Relaxed structures: Im-3m Li(110) on R-3c Ni3C(01-12)

8 cells of Li(110) on 3 of Ni3C(01-12), with [1-10] along [01-1-1]; the film is strained by +1.8% and −1.8% in the plane and +0.5% along its normal. The learned potential PET-MAD placed the film on the substrate, for up to three pairs of terminations. DFT then relaxed up to 6 Å on each side of the interface, with the rest of the substrate held and the rest of the film rigid, and the same atoms of each slab alone.

The interface (C24Li40Ni72), relaxed in r2SCAN+rVV10:
136
Lattice="0 5.0039 0 -13.644 0 0 0 0 35.84" pbc="T T F"
Ni -9.815 0.146 6.582
Ni -5.267 0.146 6.582
Ni -0.719 0.146 6.582
Ni -10.649 2.644 6.583
Ni -6.101 2.644 6.583
Ni -1.553 2.644 6.583
C -13.607 1.788 6.885
C -9.059 1.788 6.885
C -4.511 1.788 6.885
C -11.403 4.29 6.888
C -6.855 4.29 6.888
C -2.307 4.29 6.888
Ni -12.12 0.881 7.457
Ni -7.572 0.881 7.457
Ni -3.024 0.881 7.457
Ni -12.892 3.384 7.457
Ni -8.344 3.384 7.457
Ni -3.796 3.384 7.457
Ni -9.852 1.56 8.632
Ni -5.304 1.56 8.632
Ni -0.756 1.56 8.632
Ni -10.611 4.061 8.632
Ni -6.063 4.061 8.632
Ni -1.515 4.061 8.632
Ni -12.104 2.212 9.699
Ni -7.556 2.212 9.699
Ni -3.008 2.212 9.699
Ni -12.908 4.713 9.698
Ni -8.36 4.713 9.698
Ni -3.812 4.713 9.698
C -13.636 1.322 10.291
C -9.088 1.322 10.291
C -4.54 1.322 10.291
C -11.376 3.824 10.291
C -6.828 3.824 10.291
C -2.28 3.824 10.291
Ni -10.623 0.426 10.876
Ni -6.075 0.426 10.876
Ni -1.527 0.426 10.876
Ni -9.841 2.928 10.877
Ni -5.293 2.928 10.877
Ni -0.745 2.928 10.877
Ni -12.851 1.088 11.957
Ni -8.303 1.088 11.957
Ni -3.755 1.088 11.957
Ni -12.163 3.59 11.957
Ni -7.615 3.59 11.957
Ni -3.067 3.59 11.957
Ni -10.629 1.761 13.048
Ni -6.082 1.761 13.048
Ni -1.534 1.761 13.048
Ni -9.836 4.263 13.048
Ni -5.288 4.263 13.048
Ni -0.741 4.263 13.048
C -9.097 0.87 13.625
C -4.551 0.87 13.635
C -0.001 0.871 13.628
C -11.367 3.372 13.635
C -6.821 3.372 13.624
C -2.273 3.373 13.628
Ni -12.907 2.482 14.206
Ni -8.364 2.487 14.192
Ni -3.81 2.482 14.209
Ni -12.109 4.984 14.209
Ni -7.555 4.989 14.192
Ni -3.011 4.984 14.206
Ni -5.315 0.646 15.313
Ni -9.89 0.664 15.288
Ni -0.777 0.653 15.296
Ni -10.604 3.148 15.314
Ni -6.029 3.166 15.288
Ni -1.497 3.155 15.296
Ni -7.564 1.324 16.333
Ni -8.355 3.826 16.333
Ni -12.115 1.328 16.387
Ni -3.018 1.327 16.359
Ni -12.9 3.829 16.359
Ni -3.804 3.83 16.387
C -13.629 0.417 17
C -9.095 0.429 16.961
C -4.52 0.426 17.033
C -11.399 2.928 17.034
C -6.824 2.93 16.96
C -2.29 2.919 16.999
Ni -9.846 2.025 17.543
Ni -5.273 2.045 17.498
Ni -0.723 2.04 17.481
Ni -10.646 4.547 17.499
Ni -6.073 4.526 17.542
Ni -1.552 4.541 17.481
Ni -8.256 0.145 18.541
Ni -7.662 2.647 18.541
Ni -12.894 0.161 18.634
Ni -3.69 0.212 18.633
Ni -12.229 2.715 18.634
Ni -3.025 2.662 18.632
Li -1.504 0.922 19.59
Li -10.876 0.965 19.618
Li -6.008 1.047 19.618
Li -0.772 3.424 19.59
Li -9.91 3.549 19.618
Li -5.041 3.466 19.617
Li -8.58 1.41 20.571
Li -7.335 3.912 20.57
Li -3.741 1.436 21.253
Li -12.174 3.935 21.255
Li -13.602 1.371 21.801
Li -2.302 3.873 21.817
Li -10.62 1.661 22.419
Li -6.888 1.655 22.449
Li -9.023 4.157 22.45
Li -5.289 4.164 22.417
Li -12.219 1.555 24.619
Li -8.808 1.555 24.619
Li -5.397 1.555 24.619
Li -1.986 1.555 24.619
Li -10.513 4.056 24.619
Li -7.102 4.056 24.619
Li -3.691 4.056 24.619
Li -0.28 4.056 24.619
Li -10.513 1.538 27.05
Li -7.102 1.538 27.05
Li -3.691 1.538 27.05
Li -0.281 1.538 27.05
Li -12.219 4.04 27.05
Li -8.808 4.04 27.05
Li -5.397 4.04 27.05
Li -1.986 4.04 27.05
Li -12.221 1.552 29.428
Li -8.81 1.552 29.428
Li -5.399 1.552 29.428
Li -1.988 1.552 29.428
Li -10.516 4.054 29.428
Li -7.105 4.054 29.428
Li -3.694 4.054 29.428
Li -0.283 4.054 29.428

The strained slab of Im-3m Li(110) alone (Li40), relaxed in r2SCAN+rVV10:
40
Lattice="0 5.0039 0 -13.644 0 0 0 0 23.04" pbc="T T F"
Li -12.215 1.616 6.708
Li -8.8 1.616 6.719
Li -5.394 1.611 6.716
Li -1.981 1.61 6.702
Li -10.502 4.119 6.735
Li -7.098 4.117 6.717
Li -3.687 4.115 6.738
Li -0.271 4.115 6.732
Li -10.502 1.486 9.1
Li -7.087 1.481 9.105
Li -3.678 1.466 9.096
Li -0.278 1.482 9.098
Li -12.206 3.986 9.114
Li -8.791 3.986 9.109
Li -5.391 3.966 9.111
Li -1.982 3.977 9.113
Li -12.21 1.513 11.529
Li -8.799 1.513 11.529
Li -5.388 1.513 11.529
Li -1.977 1.513 11.529
Li -10.504 4.015 11.529
Li -7.093 4.015 11.529
Li -3.682 4.015 11.529
Li -0.271 4.015 11.529
Li -10.504 1.497 13.96
Li -7.093 1.497 13.96
Li -3.682 1.497 13.96
Li -0.271 1.497 13.96
Li -12.21 3.998 13.96
Li -8.799 3.998 13.96
Li -5.388 3.998 13.96
Li -1.977 3.998 13.96
Li -12.212 1.51 16.338
Li -8.801 1.51 16.338
Li -5.39 1.51 16.338
Li -1.979 1.51 16.338
Li -10.507 4.012 16.338
Li -7.096 4.012 16.338
Li -3.685 4.012 16.338
Li -0.274 4.012 16.338

The interface (C24Li40Ni72), relaxed in r2SCAN+rVV10:
136
Lattice="0 5.0039 0 -13.644 0 0 0 0 38.4" pbc="T T F"
Ni -10.025 1.508 7.558
Ni -5.477 1.508 7.558
Ni -0.929 1.508 7.558
Ni -10.442 4.01 7.556
Ni -5.894 4.01 7.556
Ni -1.346 4.01 7.556
Ni -12.122 2.223 8.543
Ni -7.574 2.223 8.543
Ni -3.026 2.223 8.543
Ni -12.89 4.725 8.54
Ni -8.342 4.725 8.54
Ni -3.794 4.725 8.54
C -9.113 1.326 9.068
C -4.564 1.326 9.068
C -0.017 1.326 9.068
C -11.352 3.828 9.068
C -6.804 3.828 9.068
C -2.256 3.828 9.068
Ni -10.634 0.421 9.743
Ni -6.086 0.421 9.743
Ni -1.538 0.421 9.743
Ni -9.831 2.924 9.743
Ni -5.283 2.924 9.743
Ni -0.736 2.924 9.743
Ni -12.869 1.103 10.781
Ni -8.321 1.103 10.781
Ni -3.773 1.103 10.781
Ni -12.145 3.605 10.781
Ni -7.597 3.605 10.781
Ni -3.049 3.605 10.781
Ni -10.638 1.758 11.889
Ni -6.09 1.758 11.889
Ni -1.542 1.758 11.889
Ni -9.828 4.26 11.889
Ni -5.28 4.26 11.889
Ni -0.732 4.26 11.889
C -9.096 0.87 12.449
C -4.548 0.87 12.449
C 0 0.87 12.449
C -11.37 3.372 12.449
C -6.822 3.372 12.449
C -2.274 3.372 12.449
Ni -12.903 2.482 13.033
Ni -8.355 2.482 13.033
Ni -3.808 2.482 13.033
Ni -12.111 4.983 13.033
Ni -7.562 4.983 13.033
Ni -3.014 4.983 13.033
Ni -9.889 0.653 14.125
Ni -5.341 0.653 14.125
Ni -0.793 0.653 14.125
Ni -10.577 3.155 14.125
Ni -6.029 3.155 14.125
Ni -1.481 3.155 14.125
Ni -12.123 1.328 15.198
Ni -7.571 1.324 15.2
Ni -3.018 1.327 15.202
Ni -12.899 3.829 15.202
Ni -8.347 3.827 15.2
Ni -3.794 3.83 15.198
C -9.089 0.426 15.801
C -4.543 0.425 15.796
C -0.013 0.435 15.791
C -11.374 2.927 15.796
C -6.828 2.928 15.8
C -2.26 2.937 15.791
Ni -9.833 2.038 16.368
Ni -5.3 2.03 16.37
Ni -0.744 2.04 16.411
Ni -10.616 4.532 16.371
Ni -6.084 4.539 16.367
Ni -1.529 4.542 16.411
Ni -12.838 0.197 17.427
Ni -3.079 2.699 17.428
Ni -8.316 0.193 17.474
Ni -3.788 0.202 17.471
Ni -12.127 2.703 17.471
Ni -7.6 2.696 17.474
Ni -10.585 0.904 18.525
Ni -5.328 3.406 18.526
Ni -6.064 0.89 18.564
Ni -9.85 3.391 18.572
Ni -1.529 0.873 18.671
Ni -0.743 3.375 18.669
C -2.3 2.497 19.108
C -13.616 4.998 19.109
C -11.306 2.473 19.24
C -6.785 2.477 19.211
C -9.128 4.979 19.214
C -4.609 4.977 19.239
Ni -12.884 1.594 19.593
Ni -8.353 1.58 19.635
Ni -3.844 1.611 19.584
Ni -12.072 4.112 19.582
Ni -7.556 4.084 19.633
Ni -3.03 4.098 19.594
Li -10.64 0.88 20.886
Li -5.259 3.405 20.892
Li -6.379 1.003 21.001
Li -9.505 3.493 21.015
Li -1.645 2.339 21.058
Li -0.591 4.838 21.073
Li -12.307 2.849 21.648
Li -3.563 0.366 21.655
Li -8.755 0.702 23.219
Li -7.115 3.205 23.252
Li -12.23 0.422 23.445
Li -3.633 2.938 23.437
Li -1.845 0.379 23.844
Li -5.412 0.581 23.847
Li -0.379 2.876 23.836
Li -10.459 3.069 23.85
Li -10.492 0.618 26.129
Li -7.08 0.618 26.129
Li -3.67 0.618 26.129
Li -0.259 0.618 26.129
Li -12.197 3.12 26.129
Li -8.786 3.12 26.129
Li -5.375 3.12 26.129
Li -1.964 3.12 26.129
Li -12.197 0.601 28.56
Li -8.786 0.601 28.56
Li -5.375 0.601 28.56
Li -1.964 0.601 28.56
Li -10.492 3.103 28.56
Li -7.081 3.103 28.56
Li -3.67 3.103 28.56
Li -0.259 3.103 28.56
Li -10.494 0.615 30.937
Li -7.083 0.615 30.937
Li -3.672 0.615 30.937
Li -0.261 0.615 30.937
Li -12.199 3.117 30.937
Li -8.788 3.117 30.937
Li -5.377 3.117 30.937
Li -1.966 3.117 30.937
